Relaxed crystal structures

Co2Ni6Cu3 (R-3m), relaxed in r2SCAN:
{"group": "R-3m", "cell": {"a": 2.469, "c": 67.196}, "sites": [["Co", "6c", 0, 0, 0.4549], ["Ni", "6c", 0, 0, 0.0918], ["Ni", "6c", 0, 0, 0.1818], ["Ni", "6c", 0, 0, 0.3638], ["Cu", "3a", 0, 0, 0], ["Cu", "6c", 0, 0, 0.2724]]}
